Relaxed crystal structures

LiSbSe2 (Cm), relaxed in r2SCAN+rVV10:
{"group": "Cm", "cell": {"a": 5.729, "b": 5.683, "c": 5.856, "beta": 92.15}, "sites": [["Li", "2a", 0, 0, 0], ["Sb", "2a", 0.475, 0, 0.5469], ["Se", "2a", 0.0087, 0, 0.4742], ["Se", "2a", 0.5062, 0, 0.9756]]}

NaSbSe2 (Cc), relaxed in r2SCAN+rVV10:
{"group": "Cc", "cell": {"a": 13.283, "b": 5.992, "c": 5.976, "beta": 113.91}, "sites": [["Na", "4a", 0.243, 0.2581, 0.768], ["Sb", "4a", 0.0247, 0.2253, 0.0881], ["Se", "4a", -0.0094, 0.2135, 0.5009], ["Se", "4a", 0.2305, 0.2412, 0.2563]]}

LiSbS2 (Cc), relaxed in r2SCAN+rVV10:
{"group": "Cc", "cell": {"a": 12.305, "b": 5.491, "c": 5.513, "beta": 114.93}, "sites": [["Li", "4a", 0.243, 0.2528, 0.768], ["Sb", "4a", 0.0123, 0.2409, 0.0553], ["S", "4a", -0.0181, 0.235, 0.4881], ["S", "4a", 0.2254, 0.2469, 0.2435]]}

NaAsTe2 (Cc), relaxed in r2SCAN+rVV10:
{"group": "Cc", "cell": {"a": 13.669, "b": 6.289, "c": 6.242, "beta": 111.59}, "sites": [["Na", "4a", 0.24, 0.2755, 0.771], ["As", "4a", 0.0354, 0.2053, 0.1325], ["Te", "4a", -0.0097, 0.2044, 0.5178], ["Te", "4a", 0.2362, 0.2275, 0.2672]]}

NaSbTe2 (Cc), relaxed in r2SCAN+rVV10:
{"group": "Cc", "cell": {"a": 14.098, "b": 6.305, "c": 6.362, "beta": 113.05}, "sites": [["Na", "4a", 0.243, 0.2633, 0.768], ["Sb", "4a", 0.0309, 0.2234, 0.1061], ["Te", "4a", -0.009, 0.2317, 0.5187], ["Te", "4a", 0.2411, 0.2378, 0.2658]]}

NaSbSe2 (Pc), relaxed in r2SCAN+rVV10:
{"group": "Pc", "cell": {"a": 6.066, "b": 5.982, "c": 5.972, "beta": 92.46}, "sites": [["Na", "2a", 0.486, 0.2534, 0.475], ["Sb", "2a", 0.0463, 0.2257, 0.9386], ["Se", "2a", -0.0184, 0.2155, 0.4913], ["Se", "2a", 0.4587, 0.2463, 0.9745]]}

NaSbSe2 (Pm), relaxed in r2SCAN:
{"group": "Pm", "cell": {"a": 6.2, "b": 4.096, "c": 4.306, "beta": 93.35}, "sites": [["Na", "1b", 0.486, 0.5, 0.51], ["Sb", "1a", 0.0507, 0, 0.9524], ["Se", "1b", -0.0206, 0.5, 0.5394], ["Se", "1a", 0.4542, 0, 0.0075]]}

NaSbS2 (Pm), relaxed in r2SCAN:
{"group": "Pm", "cell": {"a": 5.939, "b": 3.935, "c": 4.155, "beta": 92.15}, "sites": [["Na", "1b", 0.486, 0.5, 0.51], ["Sb", "1a", 0.0397, 0, 0.9646], ["S", "1b", -0.0201, 0.5, 0.5613], ["S", "1a", 0.4374, 0, 0.0075]]}

NaAsSe2 (Pm), relaxed in r2SCAN:
{"group": "Pm", "cell": {"a": 6.117, "b": 3.842, "c": 4.394, "beta": 96.41}, "sites": [["Na", "1b", 0.486, 0.5, 0.51], ["As", "1a", 0.0686, 0, 0.9235], ["Se", "1b", -0.0166, 0.5, 0.5495], ["Se", "1a", 0.4491, 0, 0.0039]]}

LiBiS2 (I41/amd), relaxed in r2SCAN:
{"group": "I4_1/amd", "origin": 1, "cell": {"a": 5.546, "c": 11.231}, "sites": [["Li", "4b", 0, 0, 0.5], ["Bi", "4a", 0, 0, 0], ["S", "8e", 0, 0, 0.2514]]}

NaAsS2 (Pm), relaxed in r2SCAN+rVV10:
{"group": "Pm", "cell": {"a": 5.767, "b": 3.656, "c": 4.182, "beta": 94.44}, "sites": [["Na", "1b", 0.486, 0.5, 0.51], ["As", "1a", 0.0568, 0, 0.9409], ["S", "1b", -0.0182, 0.5, 0.5712], ["S", "1a", 0.4338, 0, 0.0049]]}
